Relaxed point defects in Ba2LuInTe5 (Cmc21)

Each is one defect in a periodic cell, named by the atoms that it adds and removes. Nearby atoms may have rearranged, and its site needn't be the most stable one. Unless it was free, the lattice is the bulk crystal's, which may come from another functional.

Te in place of one Ba atom (Ba11In6Lu6Te31, charge +2), relaxed in r2SCAN+rVV10:
54
Lattice="-6.7663 -10.0769 0 6.7663 -10.0769 0 0 0 14.1695" pbc="T T T"
Te -0.026 -17.099 0.159
Te 0.002 -14.256 0.282
Te -2.255 -4.205 0.331
Te 2.278 -4.207 0.325
Te -2.223 -11.107 1.838
Te 2.239 -11.113 1.834
Te 0.016 -1.129 1.794
Te -4.742 -7.144 2.237
Te 4.725 -7.141 2.239
Lu 2.347 -14.183 2.345
Lu 0.019 -4.277 2.298
Lu -2.34 -14.17 2.355
Te 0.003 -7.228 2.562
In -4.53 -11.301 3.479
In 4.546 -11.307 3.464
In 0.007 -11.182 3.561
Te 0.008 -13.954 4.411
Te -2.256 -3.957 4.459
Te 2.279 -3.953 4.474
Ba -0.002 -17.495 5.245
Ba -2.218 -7.47 5.287
Ba 2.207 -7.486 5.307
Te -4.505 -9.993 5.867
Te 4.514 -9.999 5.854
Te -0.003 -10.028 6.031
Ba -2.256 -12.519 7.093
Ba 2.271 -12.512 7.088
Ba 0.006 -2.393 7.082
Te -2.264 -16.003 7.473
Te 2.265 -15.994 7.458
Te -0.001 -5.887 7.461
Te 0.009 -19.117 8.933
Te 2.312 -9.052 9.007
Te -2.296 -9.049 8.999
Lu 0.009 -15.93 9.443
Lu -2.256 -5.885 9.452
Lu 2.242 -5.889 9.451
Te -4.522 -13.031 9.63
Te 0.013 -12.994 9.645
Te 4.541 -13.021 9.63
In 0.002 -9.002 10.604
In -4.57 -8.936 10.684
In 4.589 -8.937 10.685
Te -2.156 -16.271 11.643
Te 2.178 -16.266 11.634
Te -0.003 -6.253 11.564
Ba -2.323 -12.648 12.202
Ba 2.347 -12.637 12.208
Ba 0.01 -2.623 12.289
Te 0.004 -10.22 13.061
Te -4.596 -10.104 13.13
Te 4.62 -10.091 13.141
Ba -2.242 -7.696 14.047
Ba 2.237 -7.694 14.042

Te in place of one Ba atom (Ba11In6Lu6Te31, charge -2), loosely relaxed in r2SCAN+rVV10:
54
Lattice="-6.7663 -10.0769 0 6.7663 -10.0769 0 0 0 14.1695" pbc="T T T"
Ba 2.585 -7.773 0.117
Te 0.019 -14.381 0.339
Te 2.333 -4.273 0.292
Te -2.211 -4.231 0.327
Te 0.16 -1.473 1.658
Te 2.272 -11.168 1.785
Te -2.224 -10.898 1.836
Te -1.112 -18.488 1.875
Lu -2.145 -13.892 2.196
Lu 2.329 -14.326 2.347
Lu 0.025 -4.406 2.363
Te 0.061 -7.32 2.568
Te -4.407 -7.115 2.611
Te 4.098 -6.521 3.081
In 4.665 -10.77 3.218
In -4.527 -11.178 3.459
In 0.065 -11.106 3.484
Te 0.037 -13.847 4.425
Te -2.194 -3.801 4.407
Te 2.284 -3.822 4.467
Ba -0.003 -17.445 5.15
Ba -2.259 -7.327 5.207
Ba 2.107 -7.534 5.529
Te -4.522 -9.965 5.899
Te 4.517 -9.998 5.853
Te -0.11 -10.034 5.985
Ba -2.289 -12.521 7.033
Ba 2.279 -12.487 6.984
Ba -0.004 -2.379 6.997
Te -2.256 -15.956 7.433
Te 2.229 -15.932 7.397
Te -0.023 -5.805 7.463
Te 0.016 -19.104 8.887
Te -2.273 -9.02 8.894
Te 2.267 -9.041 8.908
Lu -0.004 -15.94 9.416
Lu -2.298 -5.833 9.416
Lu 2.268 -5.848 9.447
Te -4.499 -12.993 9.605
Te 0.011 -12.994 9.587
Te 4.515 -12.987 9.582
In -4.525 -8.943 10.616
In -0.011 -8.932 10.561
In 4.553 -8.935 10.595
Te -2.27 -16.31 11.52
Te 2.267 -16.293 11.497
Te -0.013 -6.23 11.533
Ba 2.245 -12.805 12.269
Ba -2.21 -12.725 12.269
Ba 0.052 -2.694 12.267
Te 4.523 -10.33 12.895
Te -4.508 -10.201 13.002
Te 0.063 -10.127 13.001
Ba -2.341 -7.668 14.127

Te in place of one Ba atom (Ba11In6Lu6Te31, charge +1, atomic moments summing to 0.6 μB), relaxed in r2SCAN+rVV10:
54
Lattice="-6.7663 -10.0769 0 6.7663 -10.0769 0 0 0 14.1695" pbc="T T T"
Te -0.27 -17.179 0.123
Te 0.038 -14.369 0.325
Te 2.309 -4.206 0.332
Te -2.239 -4.207 0.357
Te 2.246 -11.181 1.817
Te -2.214 -11.109 1.843
Te 0.034 -1.108 1.791
Te 4.723 -7.167 2.305
Lu 0.045 -4.267 2.308
Lu 2.384 -14.313 2.426
Lu -2.299 -14.174 2.363
Te 0.075 -7.214 2.533
Te -4.542 -7.158 2.573
In -4.519 -11.255 3.49
In 4.552 -11.303 3.451
In 0.027 -11.19 3.548
Te 0.01 -13.938 4.443
Te -2.183 -3.908 4.497
Te 2.301 -3.933 4.467
Ba -2.25 -7.465 5.202
Ba 0.025 -17.514 5.265
Ba 2.191 -7.458 5.298
Te 4.496 -9.976 5.836
Te -4.502 -10.03 5.921
Te -0.016 -10.011 6.003
Ba -2.254 -12.509 7.096
Ba 2.277 -12.481 7.084
Ba -0.009 -2.379 7.096
Te -2.275 -15.983 7.419
Te 2.264 -15.963 7.429
Te -0.045 -5.877 7.421
Te 0.001 -19.115 8.932
Te 2.28 -9.056 8.979
Te -2.3 -9.046 8.974
Lu 0.002 -15.922 9.405
Lu -2.282 -5.881 9.442
Lu 2.199 -5.852 9.389
Te -4.527 -13.002 9.625
Te 0.03 -12.985 9.645
Te 4.523 -13.01 9.653
In -0.019 -8.988 10.602
In -4.562 -8.943 10.68
In 4.556 -8.902 10.654
Te -2.301 -16.217 11.465
Te -0.03 -6.245 11.547
Te 2.177 -16.274 11.574
Ba -2.281 -12.682 12.219
Ba 2.336 -12.662 12.261
Ba 0.024 -2.643 12.29
Te -4.547 -10.169 13.091
Te 0.003 -10.189 13.063
Te 4.649 -10.068 13.114
Ba 2.27 -7.666 14.015
Ba -2.326 -7.692 14.139

Te in place of one Ba atom (Ba11In6Lu6Te31, charge -1, atomic moments summing to 0.6 μB), loosely relaxed in r2SCAN+rVV10:
54
Lattice="-6.7663 -10.0769 0 6.7663 -10.0769 0 0 0 14.1695" pbc="T T T"
Te 0.022 -14.315 0.303
Te -2.231 -4.225 0.327
Te 2.312 -4.234 0.288
Te 0.157 -1.497 1.639
Te 2.332 -11.037 1.816
Te -2.217 -10.924 1.836
Te -0.67 -18.539 1.997
Lu -2.145 -13.941 2.202
Lu 2.265 -14.207 2.283
Lu 0.033 -4.445 2.336
Te 0.017 -7.339 2.546
Te -4.516 -7.058 2.601
Te 4.194 -6.686 2.885
In 4.713 -11.026 3.348
In -4.51 -11.257 3.463
In 0.076 -11.082 3.494
Te 0.023 -13.835 4.41
Te 2.297 -3.886 4.44
Te -2.221 -3.827 4.387
Ba -2.283 -7.376 5.224
Ba -0.031 -17.448 5.29
Ba 2.144 -7.508 5.447
Te -4.543 -9.991 5.876
Te 4.511 -10.005 5.888
Te -0.09 -10.011 5.998
Ba -2.291 -12.508 7.038
Ba 2.261 -12.483 7.014
Ba -0.008 -2.406 7.016
Te -2.267 -15.942 7.433
Te 2.24 -15.928 7.409
Te -0.029 -5.841 7.446
Te 0.009 -19.103 8.917
Te -2.292 -9.031 8.909
Te 2.278 -9.041 8.926
Lu -0.007 -15.93 9.432
Lu -2.294 -5.843 9.421
Lu 2.261 -5.845 9.434
Te -4.518 -12.99 9.596
Te 0.002 -12.985 9.589
Te 4.514 -12.988 9.586
In -4.538 -8.914 10.644
In -0.016 -8.938 10.554
In 4.551 -8.912 10.635
Te -2.28 -16.272 11.514
Te 2.264 -16.262 11.504
Te -0.006 -6.225 11.532
Ba -2.235 -12.7 12.239
Ba 2.256 -12.737 12.248
Ba 0.02 -2.666 12.24
Te -4.536 -10.195 13.02
Te 4.537 -10.248 12.981
Te 0.027 -10.121 13.008
Ba -2.383 -7.667 14.094
Ba 2.452 -7.706 14.146

Te in place of one Lu atom (Ba12In6Lu5Te31, charge +1), relaxed in r2SCAN+rVV10:
54
Lattice="-6.7663 -10.0769 0 6.7663 -10.0769 0 0 0 14.1695" pbc="T T T"
Ba -2.25 -7.702 0.026
Ba 2.245 -7.71 0.025
Te 0.002 -14.269 0.342
Te 2.25 -4.224 0.35
Te -2.248 -4.228 0.352
Te -2.25 -11.111 1.855
Te 2.271 -11.113 1.853
Te 0.006 -1.062 1.857
Lu -2.249 -14.303 2.329
Lu 2.253 -14.304 2.33
Lu 0.003 -4.23 2.341
Te -4.524 -7.161 2.568
Te -0.004 -7.17 2.583
Te 4.518 -7.16 2.565
In -4.505 -11.227 3.529
In 0.008 -11.218 3.518
In 4.518 -11.217 3.532
Te 0.004 -13.935 4.463
Te -2.271 -3.875 4.476
Te 2.277 -3.883 4.48
Ba -0.002 -17.497 5.187
Ba -2.263 -7.467 5.187
Ba 2.258 -7.46 5.184
Te -4.535 -9.981 5.957
Te 0.002 -9.986 5.957
Te 4.534 -9.976 5.963
Ba -2.279 -12.425 7.049
Ba 2.286 -12.424 7.051
Ba 0.003 -2.416 7.067
Te -2.245 -15.888 7.446
Te 2.25 -15.884 7.447
Te 0.001 -5.892 7.396
Te 0.009 -19.165 8.926
Te -2.242 -9.065 8.931
Te 2.25 -9.052 8.926
Te 0.002 -15.912 9.373
Lu -2.188 -5.848 9.43
Lu 2.192 -5.846 9.43
Te 0.002 -13.066 9.669
Te -4.507 -12.99 9.655
Te 4.52 -12.993 9.652
In -4.502 -8.942 10.599
In 0.005 -8.909 10.606
In 4.51 -8.942 10.594
Te -2.288 -16.266 11.49
Te 2.29 -16.263 11.491
Te 0.002 -6.207 11.579
Ba -2.294 -12.727 12.346
Ba 2.3 -12.725 12.344
Ba 0.003 -2.623 12.306
Te -0.006 -10.193 13.009
Te -4.52 -10.14 13.047
Te 4.514 -10.14 13.043
Ba -0.002 -17.729 14.15

Te in place of one Lu atom (Ba12In6Lu5Te31, charge -1), loosely relaxed in r2SCAN+rVV10:
54
Lattice="-6.7663 -10.0769 0 6.7663 -10.0769 0 0 0 14.1695" pbc="T T T"
Te 0.001 -14.3 0.378
Te -2.265 -4.189 0.387
Te 2.27 -4.181 0.391
Te -2.249 -11.111 1.843
Te 2.266 -11.11 1.842
Te 0.008 -1.071 1.828
Lu -2.245 -14.309 2.365
Lu 2.251 -14.31 2.365
Lu 0 -4.234 2.353
Te -4.53 -7.162 2.602
Te -0.005 -7.163 2.579
Te 4.528 -7.162 2.601
In -4.51 -11.24 3.508
In 0.005 -11.189 3.507
In 4.523 -11.225 3.505
Te 0.003 -13.899 4.495
Te -2.266 -3.866 4.494
Te 2.269 -3.88 4.493
Ba -2.274 -7.436 5.247
Ba 2.266 -7.435 5.238
Ba 0.002 -17.464 5.324
Te -4.536 -10 5.929
Te 0.002 -9.961 5.943
Te 4.543 -9.992 5.929
Ba -2.259 -12.395 7.114
Ba 2.275 -12.387 7.106
Ba 0.003 -2.458 7.107
Te 0.003 -5.876 7.434
Te -2.267 -15.859 7.484
Te 2.266 -15.845 7.482
Te 0.008 -19.604 8.935
Te -2.28 -8.888 8.925
Te 2.288 -8.88 8.926
Te -0.01 -15.986 9.385
Lu -2.165 -5.841 9.529
Lu 2.162 -5.838 9.53
Te -4.453 -12.983 9.691
Te 4.469 -12.986 9.691
Te 0.015 -12.523 9.712
In 0.008 -9.806 10.318
In -4.567 -8.957 10.55
In 4.577 -8.965 10.55
Te -2.225 -16.299 11.508
Te 2.224 -16.291 11.513
Te 0.001 -6.153 11.6
Ba 0.006 -2.646 12.277
Ba -2.24 -12.7 12.374
Ba 2.255 -12.703 12.377
Te -4.5 -10.14 13.032
Te 4.501 -10.14 13.035
Te -0.001 -10.067 13.079
Ba -2.262 -7.634 14.113
Ba 2.257 -7.637 14.116
Ba 0.002 -17.755 14.155

Te in place of one Lu atom (Ba12In6Lu5Te31, charge -3), relaxed in r2SCAN+rVV10:
54
Lattice="-6.7663 -10.0769 0 6.7663 -10.0769 0 0 0 14.1695" pbc="T T T"
Ba -0.027 -17.854 0.129
Ba -2.192 -7.8 0.128
Te -0.002 -14.291 0.41
Te -2.219 -4.163 0.438
Te 2.258 -4.193 0.378
Te 0.01 -1.073 1.738
Te -2.262 -11.153 1.785
Te 2.238 -11.16 1.765
Lu -2.253 -14.328 2.341
Lu 2.258 -14.321 2.351
Lu 0.021 -4.219 2.356
Te 4.496 -7.166 2.649
Te 0.025 -7.145 2.649
Te -4.534 -7.166 2.664
In -4.534 -11.182 3.448
In 4.514 -11.21 3.411
In -0.004 -11.197 3.47
Te -2.256 -3.83 4.441
Te 2.27 -3.818 4.433
Te 0.004 -13.916 4.46
Ba -2.283 -7.406 5.307
Ba 2.286 -7.437 5.298
Ba -0.003 -17.387 5.556
Te 4.522 -10.01 5.846
Te -4.493 -9.993 5.888
Te -0.015 -10.012 5.917
Ba 0.011 -2.336 7.04
Ba -2.284 -12.523 7.052
Ba 2.28 -12.495 7.056
Te 0.031 -5.764 7.255
Te -2.37 -15.92 7.479
Te 2.359 -15.901 7.522
Te -0.097 -19.384 8.752
Te 2.169 -8.928 8.837
Te -2.365 -8.873 8.868
Lu -2.066 -5.777 9.3
Lu 2.129 -5.798 9.34
Te -4.505 -12.919 9.612
Te 4.531 -12.899 9.585
Te -0.022 -12.71 9.604
In -0.111 -9.933 10.171
In 4.502 -8.792 10.44
In -4.789 -8.513 10.487
Te 0.278 -16.281 11.28
Te 0.051 -6.171 11.542
Te 4.012 -6.225 11.64
Te -3.593 -6.088 11.778
Ba 2.264 -12.811 12.245
Ba 0.011 -2.658 12.228
Ba -2.272 -12.752 12.275
Te -4.518 -10.056 12.826
Te 0.001 -10.166 12.941
Te 4.48 -10.142 12.877
Ba 2.201 -7.734 14.166

Te in place of one Lu atom (Ba12In6Lu5Te31, charge -2, atomic moments summing to 0.6 μB), relaxed in r2SCAN+rVV10:
54
Lattice="-6.7663 -10.0769 0 6.7663 -10.0769 0 0 0 14.1695" pbc="T T T"
Ba 2.177 -7.768 0.044
Ba -2.197 -7.797 0.088
Ba -0.02 -17.976 0.216
Te -0.003 -14.4 0.317
Te -2.241 -4.212 0.371
Te 2.238 -4.202 0.367
Te -2.243 -11.17 1.773
Te 2.25 -11.164 1.768
Te 0.002 -1.122 1.753
Lu -2.292 -14.347 2.325
Lu 2.283 -14.35 2.323
Lu 0.001 -4.25 2.338
Te -0.001 -7.172 2.643
Te -4.511 -7.183 2.66
Te 4.482 -7.178 2.659
In -4.52 -11.2 3.446
In 4.518 -11.188 3.442
In 0.004 -11.169 3.461
Te -0.002 -13.917 4.387
Te -2.258 -3.819 4.419
Te 2.251 -3.825 4.428
Ba -2.273 -7.393 5.303
Ba 2.269 -7.403 5.307
Ba -0.003 -17.336 5.538
Te -4.506 -9.967 5.869
Te 0.002 -10.013 5.917
Te 4.516 -9.968 5.873
Ba -2.286 -12.513 7.021
Ba 2.292 -12.506 7.023
Ba 0.008 -2.245 7.094
Te 0.009 -5.686 7.241
Te -2.369 -15.898 7.498
Te 2.368 -15.895 7.513
Te -2.219 -8.895 8.811
Te 2.24 -8.897 8.822
Te 0.012 -19.049 8.906
Lu 2.099 -5.752 9.303
Lu -2.082 -5.747 9.288
Te -4.504 -12.871 9.608
Te 4.518 -12.869 9.601
Te 0.003 -12.731 9.573
In 0.007 -9.973 10.149
In -4.471 -8.744 10.512
In 4.497 -8.749 10.517
Te 0.049 -16.168 11.438
Te 0.007 -6.194 11.505
Te -3.776 -6.207 11.696
Te 3.857 -6.191 11.688
Ba -2.263 -12.769 12.25
Ba 2.261 -12.78 12.243
Ba -0.001 -2.688 12.224
Te -0.009 -10.182 12.921
Te 4.478 -10.15 12.903
Te -4.506 -10.141 12.901

Te in place of one In atom (Ba12In5Lu6Te31, charge +1), relaxed in r2SCAN+rVV10:
54
Lattice="-6.7663 -10.0769 0 6.7663 -10.0769 0 0 0 14.1695" pbc="T T T"
Ba -0.003 -17.713 0.011
Te -2.208 -4.276 0.328
Te 2.206 -4.281 0.326
Te -0.002 -14.236 0.355
Te 2.493 -11.106 1.746
Te -2.493 -11.118 1.751
Te 0.004 -1.083 1.835
Lu -2.323 -14.267 2.276
Lu 2.319 -14.261 2.274
Lu -0.001 -4.284 2.347
Te 0.001 -7.342 2.602
Te -4.542 -7.09 2.613
Te 4.536 -7.098 2.613
Te -0.001 -10.772 3.436
In -4.59 -11.25 3.557
In 4.591 -11.245 3.553
Te -0.005 -13.513 4.344
Te -2.247 -3.895 4.463
Te 2.244 -3.897 4.468
Ba -0.001 -17.575 5.263
Ba -2.289 -7.39 5.258
Ba 2.291 -7.386 5.256
Te -4.486 -10.011 5.973
Te 4.49 -10.013 5.971
Te 0.015 -9.933 6.126
Ba -2.27 -12.486 7.127
Ba 2.28 -12.494 7.121
Ba 0.003 -2.423 7.092
Te -2.224 -15.936 7.418
Te 2.225 -15.94 7.42
Te -0.001 -5.892 7.448
Te -0.003 -19.122 8.912
Te 2.262 -9.059 8.937
Te -2.267 -9.049 8.944
Lu -0.001 -15.933 9.433
Lu -2.26 -5.867 9.423
Lu 2.261 -5.87 9.42
Te -4.511 -13.019 9.66
Te 0.006 -12.998 9.668
Te 4.518 -13.016 9.66
In -4.536 -8.971 10.611
In -0.002 -8.969 10.609
In 4.53 -8.976 10.61
Te -2.256 -16.323 11.543
Te 2.254 -16.32 11.545
Te 0.001 -6.257 11.542
Ba -2.267 -12.744 12.292
Ba 2.27 -12.738 12.294
Ba 0.003 -2.698 12.278
Te -4.568 -10.191 13.049
Te -0.008 -10.195 13.051
Te 4.564 -10.194 13.053
Ba -2.293 -7.73 14.155
Ba 2.287 -7.735 14.154

Ba in place of one Te atom (Ba13In6Lu6Te29, charge +2), loosely relaxed in r2SCAN+rVV10:
54
Lattice="-6.7663 -10.0769 0 6.7663 -10.0769 0 0 0 14.1695" pbc="T T T"
Ba 0 -17.644 -0.001
Te -0.002 -14.166 0.266
Te -2.243 -4.14 0.303
Te 2.247 -4.144 0.306
Te 2.249 -11.055 1.873
Te -2.25 -11.036 1.887
Te 0.011 -1.04 1.857
Lu -2.231 -14.238 2.228
Lu 2.232 -14.243 2.225
Lu 0.002 -4.25 2.267
Te -4.44 -7.105 2.469
Te 4.44 -7.099 2.473
Te -0.008 -7.168 2.573
In -4.525 -11.33 3.476
In 4.527 -11.344 3.453
In 0.004 -11.138 3.565
Te 0.007 -13.92 4.405
Te -2.313 -3.969 4.409
Te 2.323 -3.963 4.411
Ba 0.004 -17.381 4.823
Ba -2.281 -7.491 5.195
Ba 2.273 -7.483 5.184
Te -4.518 -10.07 5.904
Te 4.508 -10.073 5.87
Te 0.006 -10.012 6.053
Ba 0.007 -2.86 6.815
Ba -2.24 -12.571 7.006
Ba 2.253 -12.579 7.012
Te 0 -6.159 7.489
Te -2.068 -16.176 7.554
Te 2.062 -16.178 7.567
Ba -0.036 -19.198 8.03
Te -2.433 -9.075 9.147
Te 2.433 -9.106 9.14
Te -4.555 -13.023 9.524
Te 4.578 -13.004 9.531
Lu -2.266 -5.912 9.464
Lu 2.275 -5.918 9.462
Te 0.003 -12.739 9.641
Lu -0.007 -15.569 9.663
In -0.003 -8.971 10.634
In -4.751 -8.817 10.872
In 4.726 -8.844 10.887
Te 0.008 -6.207 11.536
Te 2.274 -16.134 11.647
Te -2.278 -16.152 11.653
Ba -2.305 -12.572 12.256
Ba 2.312 -12.568 12.26
Ba 0.01 -2.608 12.253
Te -0.001 -10.141 13.103
Te -4.542 -10.131 13.247
Te 4.544 -10.138 13.267
Ba -2.217 -7.621 14.105
Ba 2.212 -7.625 14.116

Ba in place of one Te atom (Ba13In6Lu6Te29, charge +4), loosely relaxed in r2SCAN+rVV10:
54
Lattice="-6.7663 -10.0769 0 6.7663 -10.0769 0 0 0 14.1695" pbc="T T T"
Ba -2.187 -7.632 0.095
Ba 2.179 -7.627 0.101
Te -0.001 -14.201 0.267
Te -2.25 -4.168 0.313
Te 2.259 -4.166 0.312
Te -2.269 -11.027 1.93
Te 2.264 -11.035 1.917
Te 0.014 -1.039 1.873
Lu 2.23 -14.252 2.257
Lu -2.225 -14.25 2.259
Lu 0.005 -4.227 2.293
Te -4.481 -7.116 2.503
Te 4.483 -7.113 2.5
Te -0.006 -7.144 2.643
In 4.539 -11.254 3.528
In -4.536 -11.238 3.563
In 0.001 -11.138 3.574
Te 0.006 -13.91 4.412
Te -2.307 -3.916 4.4
Te 2.32 -3.911 4.405
Ba 0.002 -17.389 4.925
Ba -2.311 -7.467 5.181
Ba 2.302 -7.454 5.17
Te -4.627 -10.008 6.035
Te 0.005 -9.984 6.049
Te 4.599 -10.018 5.993
Ba 0.013 -2.783 6.781
Ba -2.251 -12.57 6.967
Ba 2.262 -12.582 6.964
Te 0 -6.071 7.435
Te -2.09 -16.174 7.577
Te 2.086 -16.182 7.59
Ba -0.076 -19.283 8.512
Te -2.217 -9.069 8.86
Te 2.232 -9.088 8.861
Lu -2.216 -5.8 9.406
Lu 2.22 -5.82 9.407
Te -4.548 -12.951 9.536
Te 4.577 -12.919 9.533
Lu -0.002 -15.49 9.558
Te 0.01 -12.692 9.64
In 0.001 -8.99 10.611
In 3.853 -8.904 11.021
In -3.882 -8.846 10.983
Te -0.001 -6.253 11.514
Te -2.23 -16.317 11.559
Te 2.237 -16.269 11.572
Ba 0.011 -2.768 12.25
Ba -2.288 -12.677 12.297
Ba 2.301 -12.677 12.304
Te -4.599 -10.193 13.146
Te 0.002 -10.16 13.065
Te 4.598 -10.208 13.196
Ba 0.005 -17.663 14.168

Ba in place of one Te atom (Ba13In6Lu6Te29, charge -2), loosely relaxed in r2SCAN+rVV10:
54
Lattice="-6.7663 -10.0769 0 6.7663 -10.0769 0 0 0 14.1695" pbc="T T T"
Ba -0.021 -17.829 0.032
Ba -2.277 -7.641 0.005
Te -0.051 -14.344 0.242
Te 2.228 -4.273 0.354
Te -2.264 -4.165 0.37
Te 2.025 -11.215 1.564
Te -2.343 -11.161 1.738
Te -0.056 -1.112 1.887
Lu -2.223 -14.34 2.246
Lu 2.192 -14.224 2.259
Lu -0.078 -4.212 2.345
Te 0.016 -7.164 2.627
Te 4.504 -7.21 2.602
Te -4.51 -7.126 2.56
In -0.061 -11.236 3.348
In -4.558 -11.361 3.405
In 4.277 -10.592 3.606
Te -0.034 -13.957 4.411
Te 2.357 -4.022 4.406
Te -2.404 -3.793 4.381
Ba 0.055 -17.492 5.187
Ba -2.27 -7.346 5.244
Ba 2.395 -7.68 5.354
Te -4.431 -10.083 5.842
Te -0.039 -10.064 5.833
Ba -0.028 -2.851 6.529
Te 4.934 -9.936 6.624
Ba -2.205 -12.591 7.001
Ba 2.364 -12.338 7.076
Te 0.057 -6.062 7.45
Te 2.185 -15.872 7.528
Te -2.139 -16.052 7.554
Ba -6.102 -10.324 8.826
Te -2.566 -8.858 8.946
Te 2.086 -9.132 9.04
Lu -2.198 -5.771 9.441
Lu 2.292 -6.075 9.496
Lu -0.004 -15.792 9.619
Te -4.506 -13.197 9.552
Te -0.003 -12.874 9.65
Te 4.743 -12.89 9.585
In 4.791 -8.948 10.328
In -0.257 -8.905 10.525
In -4.946 -8.091 10.646
Te -2.261 -16.249 11.634
Te 0.019 -6.179 11.572
Te 2.569 -15.752 11.739
Ba -2.329 -12.686 12.28
Ba 2.257 -12.421 12.28
Ba -0.008 -2.603 12.488
Te -4.538 -9.992 12.737
Te -0.143 -10.094 12.991
Te 4.525 -10.086 13.059
Ba 2.232 -7.758 14.143

Ba in place of one Te atom (Ba13In6Lu6Te29, charge +1, atomic moments summing to 0.6 μB), loosely relaxed in r2SCAN+rVV10:
54
Lattice="-6.7663 -10.0769 0 6.7663 -10.0769 0 0 0 14.1695" pbc="T T T"
Te -0.001 -14.172 0.276
Te -2.236 -4.133 0.32
Te 2.241 -4.137 0.321
Te 0.013 -1.03 1.844
Te -2.243 -11.055 1.88
Te 2.234 -11.062 1.865
Lu -2.231 -14.245 2.236
Lu 2.233 -14.245 2.234
Lu 0.002 -4.248 2.276
Te -4.443 -7.107 2.476
Te 4.439 -7.107 2.477
Te -0.008 -7.167 2.583
In 4.52 -11.337 3.435
In -4.52 -11.326 3.468
In 0 -11.16 3.567
Te 0.005 -13.939 4.421
Te -2.312 -3.958 4.42
Te 2.322 -3.957 4.422
Ba 0.002 -17.407 4.842
Ba -2.278 -7.494 5.22
Ba 2.269 -7.489 5.208
Te -4.515 -10.075 5.899
Te 4.5 -10.079 5.855
Te 0.002 -10.024 6.046
Ba 0.009 -2.832 6.832
Ba -2.238 -12.565 7.037
Ba 2.251 -12.574 7.037
Te 0.002 -6.119 7.474
Te -2.066 -16.162 7.566
Te 2.065 -16.167 7.575
Ba -0.05 -19.205 8.055
Te -2.369 -9.064 9.126
Te 2.379 -9.084 9.123
Te -4.559 -13.028 9.531
Te 4.581 -13.01 9.532
Lu -2.262 -5.933 9.474
Lu 2.273 -5.942 9.472
Lu 0 -15.629 9.714
Te 0.008 -12.789 9.654
In 0.002 -8.954 10.618
In 4.791 -8.861 10.811
In -4.808 -8.827 10.773
Te 0.005 -6.184 11.554
Te -2.305 -16.135 11.664
Te 2.31 -16.118 11.659
Ba -2.313 -12.569 12.254
Ba 2.321 -12.568 12.256
Ba 0.008 -2.556 12.266
Te -0.002 -10.139 13.088
Te -4.512 -10.103 13.211
Te 4.51 -10.118 13.25
Ba 0.001 -17.662 14.135
Ba -2.217 -7.621 14.092
Ba 2.209 -7.624 14.101

Ba in place of one Te atom (Ba13In6Lu6Te29, charge +3, atomic moments summing to 0.5 μB), loosely relaxed in r2SCAN+rVV10:
54
Lattice="-6.7663 -10.0769 0 6.7663 -10.0769 0 0 0 14.1695" pbc="T T T"
Ba 2.217 -7.612 0.209
Te 0.017 -14.176 0.256
Te 2.306 -4.155 0.333
Te -2.213 -4.146 0.32
Te 2.259 -11.084 1.843
Te 0.053 -1.026 1.863
Te -2.285 -11.001 1.965
Lu 2.246 -14.289 2.251
Lu -2.183 -14.228 2.264
Lu 0.034 -4.22 2.295
Te -4.451 -7.143 2.508
Te 4.565 -7.09 2.531
Te -0.035 -7.137 2.641
In 4.536 -11.324 3.437
In -4.541 -11.171 3.642
In 0.033 -11.171 3.556
Te 0.039 -13.921 4.413
Te -2.293 -3.953 4.387
Te 2.361 -3.891 4.396
Ba 0.051 -17.435 5.02
Ba 2.313 -7.436 5.15
Ba -2.3 -7.538 5.218
Te 4.539 -10.042 5.862
Te 0.043 -10.003 6.027
Te -4.661 -10.021 6.162
Ba 0.038 -2.82 6.709
Ba -2.213 -12.557 7.018
Ba 2.278 -12.578 6.978
Te 0.034 -6.079 7.423
Te 2.214 -16.07 7.529
Te -2.051 -16.237 7.613
Ba 6.07 -9.649 8.763
Te 2.214 -9.114 8.895
Te -2.28 -9.005 8.923
Lu -2.184 -5.841 9.42
Lu 2.25 -5.796 9.381
Te -4.555 -12.95 9.527
Te 4.645 -12.918 9.527
Lu 0.13 -15.64 9.568
Te 0.041 -12.806 9.645
In -0.088 -8.953 10.612
In -4.501 -8.794 10.615
In 3.612 -8.715 11.18
Te 0.089 -6.218 11.517
Te -2.216 -16.222 11.591
Te 2.379 -16.16 11.6
Ba 2.334 -12.653 12.288
Ba -2.257 -12.606 12.269
Ba 0.088 -2.722 12.313
Te -4.514 -10.106 13.038
Te 4.633 -10.162 13.141
Te 0.092 -10.127 13.057
Ba 0.061 -17.655 14.141
Ba -2.204 -7.646 14.151

Ba in place of one Lu atom (Ba13In6Lu5Te30, charge -1), relaxed in r2SCAN+rVV10:
54
Lattice="-6.7663 -10.0769 0 6.7663 -10.0769 0 0 0 14.1695" pbc="T T T"
Ba -2.238 -7.708 0.021
Ba 2.235 -7.704 0.022
Te 0.003 -14.278 0.325
Te -2.25 -4.196 0.35
Te 2.256 -4.192 0.348
Te 0.007 -1.004 1.818
Te -2.258 -11.106 1.852
Te 2.272 -11.105 1.852
Lu -2.254 -14.304 2.317
Lu 2.26 -14.304 2.318
Lu 0.006 -4.195 2.317
Te -4.535 -7.154 2.571
Te 4.53 -7.154 2.57
Te -0.003 -7.123 2.562
In -4.53 -11.207 3.513
In 0.004 -11.203 3.512
In 4.539 -11.206 3.514
Te 0.002 -13.919 4.445
Te -2.243 -3.84 4.43
Te 2.249 -3.841 4.433
Ba -2.237 -7.469 5.169
Ba 2.234 -7.468 5.168
Ba -0.001 -17.45 5.275
Te -4.535 -9.984 5.948
Te 4.54 -9.982 5.949
Te 0.002 -10 5.953
Ba -2.273 -12.451 7.081
Ba 2.28 -12.449 7.08
Ba 0.003 -2.438 7.088
Te -2.436 -15.92 7.296
Te 2.439 -15.92 7.297
Te 0.003 -5.906 7.393
Te -2.278 -9.038 8.925
Te 2.283 -9.04 8.926
Te 0.006 -19.321 8.959
Lu -2.22 -5.892 9.394
Lu 2.223 -5.892 9.394
Ba 0 -15.837 9.538
Te -4.499 -13.031 9.654
Te 4.508 -13.031 9.654
Te 0.007 -12.519 9.669
In 0.001 -9.123 10.573
In -4.514 -8.913 10.62
In 4.519 -8.919 10.619
Te 0.003 -6.302 11.513
Te -2.511 -16.353 11.717
Te 2.513 -16.348 11.718
Ba -2.261 -12.703 12.297
Ba 2.271 -12.701 12.297
Ba 0.003 -2.697 12.264
Te -4.529 -10.191 13.042
Te 4.524 -10.188 13.047
Te -0.001 -10.17 13.108
Ba -0.002 -17.749 14.143
